Relaxed structures from a DFT study of Ta((CH3)3CN)(HN(CH3)2)(N(CH3)2)(NH2) adsorbed on N-terminated ε-TaN(10-11)

They can include metastable forms and reference structures, such as a clean host or a free molecule. Learned potentials proposed many of the starting structures, and made any amorphous part.

A slab (C8H24N88Ta85), relaxed in rev-vdW-DF2 with the first 98 atoms held:
205
Lattice="14.9646 0 0 -5.2147 13.088 0 0 0 27.5" pbc="T T F"
N 11.251 1.442 6
N 1.955 3.312 6
N 7.623 5.182 6
N -1.673 7.051 6
N 3.996 8.921 6
N 9.664 10.791 6
N 0.368 12.661 6
Ta 7.607 0.112 6.553
Ta 13.276 1.981 6.553
Ta 3.98 3.851 6.553
Ta 9.648 5.721 6.553
Ta 0.352 7.59 6.553
Ta 6.02 9.46 6.553
Ta -3.276 11.33 6.553
N 3.023 0.073 6.961
Ta 1.599 1.541 6.961
N 8.692 1.943 6.961
Ta 7.267 3.411 6.961
N -0.604 3.812 6.961
Ta -2.029 5.281 6.961
N 5.064 5.682 6.961
Ta 3.64 7.15 6.961
N 10.732 7.552 6.961
Ta 9.308 9.02 6.961
N 1.436 9.422 6.961
Ta 0.012 10.89 6.961
N 7.105 11.291 6.961
Ta 5.68 12.76 6.961
Ta 4.886 1.101 7.369
Ta 10.555 2.971 7.369
Ta 1.259 4.841 7.369
Ta 6.927 6.711 7.369
Ta -2.369 8.58 7.369
Ta 3.3 10.45 7.369
Ta 8.968 12.32 7.369
N -0.182 1.239 7.922
N 5.487 3.109 7.922
N 11.155 4.979 7.922
N 1.859 6.848 7.922
N 7.527 8.718 7.922
N -1.769 10.588 7.922
N 3.9 12.457 7.922
N 6.716 0.673 8.447
N 12.385 2.542 8.447
N 3.089 4.412 8.447
N 8.757 6.282 8.447
N -0.539 8.151 8.447
N 5.129 10.021 8.447
N -4.167 11.891 8.447
Ta 8.741 1.212 9
Ta -0.555 3.081 9
Ta 5.113 4.951 9
Ta 10.782 6.821 9
Ta 1.486 8.69 9
Ta 7.154 10.56 9
Ta -2.142 12.43 9
Ta 12.029 0.772 9.408
N 4.157 1.173 9.408
Ta 2.733 2.641 9.408
N 9.826 3.043 9.408
Ta 8.401 4.511 9.408
N 0.529 4.912 9.408
Ta -0.895 6.381 9.408
N 6.198 6.782 9.408
Ta 4.773 8.251 9.408
N -3.098 8.652 9.408
Ta 10.442 10.12 9.408
N 2.57 10.521 9.408
Ta 1.146 11.99 9.408
N 8.239 12.391 9.408
Ta 0.352 0.332 9.816
Ta 6.02 2.201 9.816
Ta 11.689 4.071 9.816
Ta 2.393 5.941 9.816
Ta 8.061 7.811 9.816
Ta -1.235 9.68 9.816
Ta 4.433 11.55 9.816
N 10.248 0.469 10.369
N 0.952 2.339 10.369
N 6.62 4.209 10.369
N 12.289 6.078 10.369
N 2.993 7.948 10.369
N 8.661 9.818 10.369
N -0.635 11.688 10.369
N 7.85 1.772 10.894
N -1.446 3.642 10.894
N 4.223 5.512 10.894
N 9.891 7.382 10.894
N 0.595 9.251 10.894
N 6.263 11.121 10.894
N -3.033 12.991 10.894
Ta 4.206 0.442 11.447
Ta 9.875 2.312 11.447
Ta 0.579 4.181 11.447
Ta 6.247 6.051 11.447
Ta -3.049 7.921 11.447
Ta 2.619 9.79 11.447
Ta 8.288 11.66 11.447
Ta 9.545 5.607 11.836
Ta 5.923 9.346 11.847
N -1.972 9.758 11.825
N 14.597 0.395 11.858
Ta 13.18 1.864 11.853
N 5.296 2.263 11.858
Ta 3.886 3.737 11.853
N 10.96 4.139 11.856
N 1.661 6.016 11.86
Ta 0.243 7.484 11.864
N 7.343 7.883 11.858
Ta -3.39 11.218 11.853
N 3.706 11.615 11.856
Ta 2.292 13.084 11.853
Ta 1.488 1.439 12.262
Ta 7.154 3.297 12.266
Ta 12.828 5.174 12.27
Ta 3.526 7.046 12.266
Ta 9.206 8.931 12.287
Ta -0.097 10.773 12.264
Ta 5.569 12.645 12.267
N 11.391 1.567 12.791
N 2.099 3.455 12.793
N 7.766 5.313 12.788
N -1.543 7.181 12.806
N 4.138 9.056 12.789
N 9.794 10.918 12.819
N 0.506 12.793 12.797
N 3.307 0.978 13.32
N 8.972 2.826 13.333
N 5.345 6.575 13.338
N 1.723 10.298 13.344
N 7.394 12.173 13.339
N -0.316 4.701 13.354
N 11.008 8.41 13.358
Ta 5.377 1.602 13.937
Ta 11.038 3.461 13.923
Ta 1.752 5.36 13.936
Ta 7.435 7.22 13.936
Ta -1.895 9.05 13.874
Ta 3.788 10.95 13.929
Ta 9.495 12.798 13.921
Ta -2.291 12.264 14.229
Ta 8.562 1.03 14.271
N 0.773 1.551 14.316
Ta -0.733 2.892 14.264
N 6.431 3.419 14.328
Ta 4.938 4.778 14.273
N 12.115 5.246 14.302
N 2.77 7.204 14.32
Ta 1.246 8.529 14.302
N 8.479 9.049 14.32
Ta 6.969 10.371 14.26
N -0.822 10.884 14.301
N 4.848 12.769 14.323
Ta 10.664 6.638 14.396
Ta 11.96 0.731 14.591
Ta 2.664 2.619 14.59
Ta 8.312 4.48 14.591
Ta 4.69 8.222 14.592
Ta 1.085 11.947 14.6
Ta -0.978 6.288 14.68
Ta 10.489 9.995 14.782
N -4.016 11.93 15.125
N 6.809 0.686 15.163
N 12.475 2.555 15.155
N 3.18 4.451 15.158
N 8.783 6.288 15.165
N 5.219 10.043 15.162
N -0.561 8.248 15.268
Ta -2.47 8.201 16.527
N 11.027 6.708 16.626
N 10.831 9.352 16.703
H 12.421 4.508 16.833
H -0.336 9.765 16.845
H -2.285 11.336 16.841
H 11.226 5.739 16.883
N -1.224 6.215 16.869
H 8.119 9.094 16.888
H 10.107 6.945 16.996
H 0.584 7.313 17.198
H 9.075 11.412 17.295
H 0.736 5.559 17.41
C -1.784 4.983 17.467
H -0.986 4.226 17.568
C 0.066 6.421 17.57
N -1.053 9.76 17.599
C -1.611 11.137 17.682
H -0.796 11.879 17.698
H 8.723 7.711 17.817
C 8.64 8.808 17.811
C 9.993 9.533 17.93
C 9.698 11.032 18.119
H -4.347 11.63 18.135
H 12.77 5.178 18.477
H -2.189 11.234 18.609
H -0.107 6.519 18.661
H 8.004 9.084 18.668
H 0.277 8.589 18.783
C -0.355 9.474 18.878
H 10.984 7.933 19.07
H 9.156 11.188 19.065
C 10.73 9.002 19.174
H 0.276 10.33 19.165
H -3.311 9.569 19.361
H -1.098 9.304 19.67
H 10.097 9.101 20.07

A slab (C8H24N88Ta85), relaxed in rev-vdW-DF2 with the first 98 atoms held:
205
Lattice="14.9646 0 0 -5.2147 13.088 0 0 0 27.5" pbc="T T F"
N 11.251 1.442 6
N 1.955 3.312 6
N 7.623 5.182 6
N -1.673 7.051 6
N 3.996 8.921 6
N 9.664 10.791 6
N 0.368 12.661 6
Ta 7.607 0.112 6.553
Ta 13.276 1.981 6.553
Ta 3.98 3.851 6.553
Ta 9.648 5.721 6.553
Ta 0.352 7.59 6.553
Ta 6.02 9.46 6.553
Ta -3.276 11.33 6.553
N 3.023 0.073 6.961
Ta 1.599 1.541 6.961
N 8.692 1.943 6.961
Ta 7.267 3.411 6.961
N -0.604 3.812 6.961
Ta -2.029 5.281 6.961
N 5.064 5.682 6.961
Ta 3.64 7.15 6.961
N 10.732 7.552 6.961
Ta 9.308 9.02 6.961
N 1.436 9.422 6.961
Ta 0.012 10.89 6.961
N 7.105 11.291 6.961
Ta 5.68 12.76 6.961
Ta 4.886 1.101 7.369
Ta 10.555 2.971 7.369
Ta 1.259 4.841 7.369
Ta 6.927 6.711 7.369
Ta -2.369 8.58 7.369
Ta 3.3 10.45 7.369
Ta 8.968 12.32 7.369
N -0.182 1.239 7.922
N 5.487 3.109 7.922
N 11.155 4.979 7.922
N 1.859 6.848 7.922
N 7.527 8.718 7.922
N -1.769 10.588 7.922
N 3.9 12.457 7.922
N 6.716 0.673 8.447
N 12.385 2.542 8.447
N 3.089 4.412 8.447
N 8.757 6.282 8.447
N -0.539 8.151 8.447
N 5.129 10.021 8.447
N -4.167 11.891 8.447
Ta 8.741 1.212 9
Ta -0.555 3.081 9
Ta 5.113 4.951 9
Ta 10.782 6.821 9
Ta 1.486 8.69 9
Ta 7.154 10.56 9
Ta -2.142 12.43 9
Ta 12.029 0.772 9.408
N 4.157 1.173 9.408
Ta 2.733 2.641 9.408
N 9.826 3.043 9.408
Ta 8.401 4.511 9.408
N 0.529 4.912 9.408
Ta -0.895 6.381 9.408
N 6.198 6.782 9.408
Ta 4.773 8.251 9.408
N -3.098 8.652 9.408
Ta 10.442 10.12 9.408
N 2.57 10.521 9.408
Ta 1.146 11.99 9.408
N 8.239 12.391 9.408
Ta 0.352 0.332 9.816
Ta 6.02 2.201 9.816
Ta 11.689 4.071 9.816
Ta 2.393 5.941 9.816
Ta 8.061 7.811 9.816
Ta -1.235 9.68 9.816
Ta 4.433 11.55 9.816
N 10.248 0.469 10.369
N 0.952 2.339 10.369
N 6.62 4.209 10.369
N 12.289 6.078 10.369
N 2.993 7.948 10.369
N 8.661 9.818 10.369
N -0.635 11.688 10.369
N 7.85 1.772 10.894
N -1.446 3.642 10.894
N 4.223 5.512 10.894
N 9.891 7.382 10.894
N 0.595 9.251 10.894
N 6.263 11.121 10.894
N -3.033 12.991 10.894
Ta 4.206 0.442 11.447
Ta 9.875 2.312 11.447
Ta 0.579 4.181 11.447
Ta 6.247 6.051 11.447
Ta -3.049 7.921 11.447
Ta 2.619 9.79 11.447
Ta 8.288 11.66 11.447
Ta 5.921 9.345 11.845
N -1.97 9.764 11.822
N 14.598 0.391 11.863
Ta 13.184 1.863 11.855
N 5.293 2.265 11.858
Ta 3.881 3.737 11.853
N 10.963 4.136 11.854
Ta 9.552 5.61 11.854
N 1.658 6.013 11.861
Ta 0.24 7.482 11.864
N 7.343 7.882 11.861
Ta -3.393 11.218 11.858
N 3.709 11.612 11.857
Ta 2.297 13.084 11.85
Ta 1.487 1.432 12.265
Ta 7.154 3.299 12.267
Ta 12.829 5.171 12.266
Ta 3.523 7.041 12.268
Ta 9.206 8.936 12.28
Ta -0.089 10.779 12.258
Ta 5.57 12.645 12.268
N 11.393 1.568 12.791
N 2.093 3.451 12.794
N 7.766 5.317 12.794
N -1.548 7.181 12.812
N 4.136 9.051 12.792
N 9.792 10.917 12.822
N 0.511 12.799 12.79
N 3.303 0.969 13.326
N 8.969 2.828 13.333
N 5.342 6.57 13.336
N 11.02 8.433 13.34
N 1.723 10.29 13.345
N 7.392 12.171 13.339
N -0.327 4.708 13.375
Ta 5.376 1.606 13.935
Ta 11.035 3.457 13.92
Ta 1.742 5.35 13.94
Ta 7.421 7.22 13.935
Ta -1.882 9.079 13.859
Ta 3.789 10.947 13.929
Ta 9.493 12.782 13.933
Ta -2.318 12.259 14.242
Ta 8.57 1.033 14.268
N 0.778 1.531 14.323
Ta -0.725 2.886 14.267
N 6.43 3.423 14.326
Ta 4.934 4.778 14.276
N 12.071 5.257 14.274
Ta 10.62 6.643 14.314
N 2.77 7.188 14.319
Ta 1.249 8.509 14.292
N 8.467 9.036 14.277
Ta 6.966 10.369 14.252
N -0.815 10.906 14.294
N 4.851 12.768 14.322
Ta 11.962 0.732 14.593
Ta 2.659 2.615 14.592
Ta 8.323 4.483 14.592
Ta 4.693 8.217 14.592
Ta 1.101 11.965 14.585
Ta -1.064 6.307 14.69
Ta 10.499 9.946 14.779
N 6.817 0.698 15.16
N 12.479 2.565 15.152
N 3.174 4.449 15.159
N 8.842 6.302 15.165
N 5.218 10.038 15.159
N -4.04 11.882 15.159
N -0.548 8.254 15.292
H -0.834 10.529 16.191
H 7.921 8.438 16.647
N 10.73 8.935 16.593
Ta -2.256 8.357 16.673
H 11.307 5.552 16.84
N -1.634 6.232 16.824
H 8.235 10.202 16.802
H 12.516 4.276 17.083
N -1.074 10.259 17.169
H -2.725 11.594 17.228
C 12.274 5.327 17.312
H 0.426 6.595 17.265
C 8.306 9.222 17.308
H 0.755 9.212 17.416
H -0.1 4.903 17.459
C -0.401 5.955 17.602
H 9.414 6.779 17.73
C 9.745 8.925 17.755
H 0.839 10.957 17.796
C -1.797 11.399 17.779
H -1.165 12.304 17.758
C 0.215 10.048 17.873
H 7.657 9.271 18.196
H 10.143 11.011 18.241
H 12.15 5.436 18.406
C 9.705 7.558 18.451
H -0.56 6.134 18.68
N -2.037 8.228 18.677
C 10.13 10.033 18.747
H -2.039 11.168 18.825
H 10.673 7.305 18.897
H 0.035 9.83 18.932
H -2.083 7.36 19.212
H -3.856 9.847 19.2
H 8.953 7.574 19.255
H -1.952 8.996 19.345
H 9.385 10.078 19.556

A slab (C8H24N88Ta85), relaxed in rev-vdW-DF2 with the first 98 atoms held:
205
Lattice="14.9646 0 0 -5.2147 13.088 0 0 0 27.5" pbc="T T F"
N 11.251 1.442 6
N 1.955 3.312 6
N 7.623 5.182 6
N -1.673 7.051 6
N 3.996 8.921 6
N 9.664 10.791 6
N 0.368 12.661 6
Ta 7.607 0.112 6.553
Ta 13.276 1.981 6.553
Ta 3.98 3.851 6.553
Ta 9.648 5.721 6.553
Ta 0.352 7.59 6.553
Ta 6.02 9.46 6.553
Ta -3.276 11.33 6.553
N 3.023 0.073 6.961
Ta 1.599 1.541 6.961
N 8.692 1.943 6.961
Ta 7.267 3.411 6.961
N -0.604 3.812 6.961
Ta -2.029 5.281 6.961
N 5.064 5.682 6.961
Ta 3.64 7.15 6.961
N 10.732 7.552 6.961
Ta 9.308 9.02 6.961
N 1.436 9.422 6.961
Ta 0.012 10.89 6.961
N 7.105 11.291 6.961
Ta 5.68 12.76 6.961
Ta 4.886 1.101 7.369
Ta 10.555 2.971 7.369
Ta 1.259 4.841 7.369
Ta 6.927 6.711 7.369
Ta -2.369 8.58 7.369
Ta 3.3 10.45 7.369
Ta 8.968 12.32 7.369
N -0.182 1.239 7.922
N 5.487 3.109 7.922
N 11.155 4.979 7.922
N 1.859 6.848 7.922
N 7.527 8.718 7.922
N -1.769 10.588 7.922
N 3.9 12.457 7.922
N 6.716 0.673 8.447
N 12.385 2.542 8.447
N 3.089 4.412 8.447
N 8.757 6.282 8.447
N -0.539 8.151 8.447
N 5.129 10.021 8.447
N -4.167 11.891 8.447
Ta 8.741 1.212 9
Ta -0.555 3.081 9
Ta 5.113 4.951 9
Ta 10.782 6.821 9
Ta 1.486 8.69 9
Ta 7.154 10.56 9
Ta -2.142 12.43 9
Ta 12.029 0.772 9.408
N 4.157 1.173 9.408
Ta 2.733 2.641 9.408
N 9.826 3.043 9.408
Ta 8.401 4.511 9.408
N 0.529 4.912 9.408
Ta -0.895 6.381 9.408
N 6.198 6.782 9.408
Ta 4.773 8.251 9.408
N -3.098 8.652 9.408
Ta 10.442 10.12 9.408
N 2.57 10.521 9.408
Ta 1.146 11.99 9.408
N 8.239 12.391 9.408
Ta 0.352 0.332 9.816
Ta 6.02 2.201 9.816
Ta 11.689 4.071 9.816
Ta 2.393 5.941 9.816
Ta 8.061 7.811 9.816
Ta -1.235 9.68 9.816
Ta 4.433 11.55 9.816
N 10.248 0.469 10.369
N 0.952 2.339 10.369
N 6.62 4.209 10.369
N 12.289 6.078 10.369
N 2.993 7.948 10.369
N 8.661 9.818 10.369
N -0.635 11.688 10.369
N 7.85 1.772 10.894
N -1.446 3.642 10.894
N 4.223 5.512 10.894
N 9.891 7.382 10.894
N 0.595 9.251 10.894
N 6.263 11.121 10.894
N -3.033 12.991 10.894
Ta 4.206 0.442 11.447
Ta 9.875 2.312 11.447
Ta 0.579 4.181 11.447
Ta 6.247 6.051 11.447
Ta -3.049 7.921 11.447
Ta 2.619 9.79 11.447
Ta 8.288 11.66 11.447
Ta 13.175 1.862 11.846
N 1.658 6.022 11.826
Ta 0.239 7.479 11.849
N 14.592 0.394 11.857
N 5.288 2.272 11.861
Ta 3.869 3.742 11.863
N 10.969 4.141 11.86
Ta 9.551 5.605 11.851
N 7.332 7.873 11.86
Ta 5.921 9.344 11.854
N -1.957 9.743 11.86
Ta -3.371 11.213 11.856
N 3.71 11.613 11.86
Ta 2.297 13.084 11.852
Ta 1.494 1.432 12.264
Ta 7.151 3.302 12.268
Ta 12.832 5.194 12.282
Ta 3.533 7.038 12.255
Ta 9.194 8.905 12.27
Ta -0.099 10.784 12.263
Ta 5.569 12.648 12.266
N 11.394 1.578 12.792
N 2.077 3.445 12.797
N 7.764 5.312 12.793
N -1.539 7.18 12.82
N 4.138 9.055 12.798
N 9.804 10.917 12.796
N 0.51 12.8 12.794
N 8.97 2.832 13.339
N -0.327 4.696 13.329
N 11.017 8.43 13.342
N 1.717 10.32 13.325
N 7.382 12.171 13.337
N 3.307 0.969 13.362
N 5.344 6.549 13.35
Ta 5.378 1.614 13.941
Ta 11.054 3.474 13.934
Ta 1.73 5.331 13.881
Ta 7.409 7.204 13.933
Ta -1.854 9.061 13.925
Ta 3.795 10.95 13.937
Ta 9.453 12.808 13.928
Ta 1.328 8.518 14.239
Ta 8.567 1.036 14.273
N 0.753 1.514 14.287
Ta -0.706 2.899 14.273
N 6.404 3.449 14.322
Ta 4.874 4.77 14.29
N 12.107 5.299 14.318
Ta 10.597 6.628 14.268
N 2.805 7.152 14.255
N 8.469 9.028 14.324
Ta 6.968 10.375 14.275
N -0.817 10.897 14.317
Ta -2.319 12.242 14.27
N 4.846 12.769 14.323
Ta 11.954 0.739 14.594
Ta 8.32 4.478 14.593
Ta 4.674 8.198 14.625
Ta 10.373 10.078 14.596
Ta 1.073 11.964 14.592
Ta 2.614 2.568 14.664
Ta -0.873 6.265 14.729
N -0.403 8.18 15.117
N 6.809 0.705 15.159
N 12.495 2.567 15.157
N 3.066 4.511 15.24
N 8.842 6.303 15.162
N 5.215 10.035 15.159
N -4.073 11.905 15.163
H 4.333 6.945 16.509
Ta 1.266 4.587 16.71
N 2.155 2.562 16.782
H 12.657 4.276 16.759
N -0.769 5.769 16.88
H 3.042 8.136 17.049
H 1.592 1.76 17.079
H 12.097 5.91 17.2
H 3.033 2.539 17.311
C -2.052 5.176 17.33
H 13.653 2.498 17.432
C 3.873 7.494 17.376
H 0.35 7.492 17.47
H -1.412 7.627 17.721
H 4.878 4.938 17.756
N 2.289 5.631 17.759
C -0.546 6.943 17.77
H 4.65 8.108 17.855
H -0.034 1.486 18.15
C -0.674 2.364 18.314
C 3.366 6.392 18.341
H 12.918 4.94 18.416
N 0.171 3.563 18.541
C 4.53 5.441 18.672
H -0.465 4.321 18.811
H -0.424 6.604 18.818
H 5.379 5.989 19.111
H 13.661 2.159 19.197
H 1.815 2.579 19.442
H 4.203 4.671 19.387
H 2.042 7.778 19.39
C 2.866 7.088 19.623
C 1.067 3.34 19.698
H 1.585 4.275 19.935
H 3.678 7.658 20.099
H 2.499 6.342 20.344
H 0.493 2.987 20.571

A slab (C8H24N88Ta85), relaxed in rev-vdW-DF2 with the first 98 atoms held:
205
Lattice="14.9646 0 0 -5.2147 13.088 0 0 0 27.5" pbc="T T F"
N 11.251 1.442 6
N 1.955 3.312 6
N 7.623 5.182 6
N -1.673 7.051 6
N 3.996 8.921 6
N 9.664 10.791 6
N 0.368 12.661 6
Ta 7.607 0.112 6.553
Ta 13.276 1.981 6.553
Ta 3.98 3.851 6.553
Ta 9.648 5.721 6.553
Ta 0.352 7.59 6.553
Ta 6.02 9.46 6.553
Ta -3.276 11.33 6.553
N 3.023 0.073 6.961
Ta 1.599 1.541 6.961
N 8.692 1.943 6.961
Ta 7.267 3.411 6.961
N -0.604 3.812 6.961
Ta -2.029 5.281 6.961
N 5.064 5.682 6.961
Ta 3.64 7.15 6.961
N 10.732 7.552 6.961
Ta 9.308 9.02 6.961
N 1.436 9.422 6.961
Ta 0.012 10.89 6.961
N 7.105 11.291 6.961
Ta 5.68 12.76 6.961
Ta 4.886 1.101 7.369
Ta 10.555 2.971 7.369
Ta 1.259 4.841 7.369
Ta 6.927 6.711 7.369
Ta -2.369 8.58 7.369
Ta 3.3 10.45 7.369
Ta 8.968 12.32 7.369
N -0.182 1.239 7.922
N 5.487 3.109 7.922
N 11.155 4.979 7.922
N 1.859 6.848 7.922
N 7.527 8.718 7.922
N -1.769 10.588 7.922
N 3.9 12.457 7.922
N 6.716 0.673 8.447
N 12.385 2.542 8.447
N 3.089 4.412 8.447
N 8.757 6.282 8.447
N -0.539 8.151 8.447
N 5.129 10.021 8.447
N -4.167 11.891 8.447
Ta 8.741 1.212 9
Ta -0.555 3.081 9
Ta 5.113 4.951 9
Ta 10.782 6.821 9
Ta 1.486 8.69 9
Ta 7.154 10.56 9
Ta -2.142 12.43 9
Ta 12.029 0.772 9.408
N 4.157 1.173 9.408
Ta 2.733 2.641 9.408
N 9.826 3.043 9.408
Ta 8.401 4.511 9.408
N 0.529 4.912 9.408
Ta -0.895 6.381 9.408
N 6.198 6.782 9.408
Ta 4.773 8.251 9.408
N -3.098 8.652 9.408
Ta 10.442 10.12 9.408
N 2.57 10.521 9.408
Ta 1.146 11.99 9.408
N 8.239 12.391 9.408
Ta 0.352 0.332 9.816
Ta 6.02 2.201 9.816
Ta 11.689 4.071 9.816
Ta 2.393 5.941 9.816
Ta 8.061 7.811 9.816
Ta -1.235 9.68 9.816
Ta 4.433 11.55 9.816
N 10.248 0.469 10.369
N 0.952 2.339 10.369
N 6.62 4.209 10.369
N 12.289 6.078 10.369
N 2.993 7.948 10.369
N 8.661 9.818 10.369
N -0.635 11.688 10.369
N 7.85 1.772 10.894
N -1.446 3.642 10.894
N 4.223 5.512 10.894
N 9.891 7.382 10.894
N 0.595 9.251 10.894
N 6.263 11.121 10.894
N -3.033 12.991 10.894
Ta 4.206 0.442 11.447
Ta 9.875 2.312 11.447
Ta 0.579 4.181 11.447
Ta 6.247 6.051 11.447
Ta -3.049 7.921 11.447
Ta 2.619 9.79 11.447
Ta 8.288 11.66 11.447
Ta 3.892 3.733 11.842
N 1.659 6.002 11.845
N 14.595 0.393 11.862
Ta 13.19 1.875 11.87
N 5.302 2.26 11.856
N 10.957 4.14 11.867
Ta 9.552 5.614 11.861
Ta 0.237 7.475 11.855
N 7.335 7.876 11.853
Ta 5.924 9.345 11.853
N -1.957 9.74 11.859
Ta -3.37 11.211 11.854
N 3.716 11.609 11.854
Ta 2.301 13.079 11.852
Ta 1.494 1.422 12.265
Ta 7.151 3.299 12.262
Ta 12.821 5.17 12.298
Ta 3.526 7.042 12.264
Ta 9.188 8.915 12.265
Ta -0.102 10.777 12.266
Ta 5.573 12.646 12.263
N 11.391 1.588 12.8
N 2.11 3.437 12.777
N 7.757 5.317 12.782
N -1.547 7.181 12.792
N 4.137 9.053 12.795
N 9.805 10.924 12.795
N 0.512 12.787 12.795
N 3.308 0.949 13.333
N 5.338 6.58 13.326
N 11.007 8.453 13.319
N 1.712 10.304 13.331
N 7.387 12.186 13.341
N 8.954 2.818 13.393
N -0.293 4.693 13.376
Ta 5.379 1.589 13.928
Ta 10.993 3.424 13.906
Ta 1.793 5.322 13.894
Ta 7.403 7.198 13.93
Ta -1.859 9.046 13.936
Ta 3.797 10.944 13.931
Ta 9.464 12.816 13.943
Ta 8.573 0.985 14.269
N 0.802 1.53 14.334
Ta -0.67 2.889 14.29
N 6.42 3.402 14.318
Ta 4.957 4.79 14.26
Ta 10.574 6.715 14.287
N 2.807 7.161 14.323
Ta 1.305 8.505 14.268
N 8.474 9.03 14.325
Ta 6.981 10.387 14.276
N -0.817 10.884 14.326
Ta -2.317 12.24 14.275
N 4.874 12.734 14.327
N 12.071 5.294 14.39
Ta 11.947 0.733 14.586
Ta 2.667 2.603 14.584
Ta 8.221 4.474 14.606
Ta 4.696 8.223 14.601
Ta 10.372 10.079 14.596
Ta 1.071 11.948 14.593
Ta -0.932 6.248 14.72
N 3.206 4.447 15.135
N 6.814 0.69 15.159
N 8.836 6.338 15.154
N -0.427 8.149 15.164
N 5.224 10.042 15.164
N -4.07 11.907 15.167
N 12.489 2.63 15.279
N 9.934 3.834 15.926
Ta 12.312 4.45 16.305
H 9.649 2.983 16.426
H 9.786 4.667 16.511
N -0.733 5.009 16.463
H 1.682 3.601 16.713
H 1.874 6.035 16.654
H -1.838 7.234 17.279
H 13.515 1.411 17.393
H 11.303 2.201 17.407
H 11.558 8.048 17.355
H 0.305 2.747 17.477
N 11.432 5.931 17.479
C 0.989 3.6 17.57
C 0.238 4.941 17.608
C 1.247 6.091 17.555
H 0.733 7.064 17.565
H 9.568 6.898 17.801
C -2.825 7.193 17.751
N 11.953 2.701 18.032
H 9.522 5.153 18.117
C 10.158 6.048 18.189
C 13.02 1.71 18.326
H 1.917 6.039 18.428
H 1.597 3.471 18.48
H 12.59 0.812 18.803
H -2.707 7.34 18.843
C -0.517 5.043 18.946
H 13.753 2.152 19.012
H 10.283 3.541 19.037
H -1.336 4.314 18.999
H -0.941 6.045 19.083
C 11.215 3.019 19.274
H 10.338 6.218 19.268
H 10.972 2.1 19.835
H 0.173 4.85 19.781
H 11.826 3.671 19.912
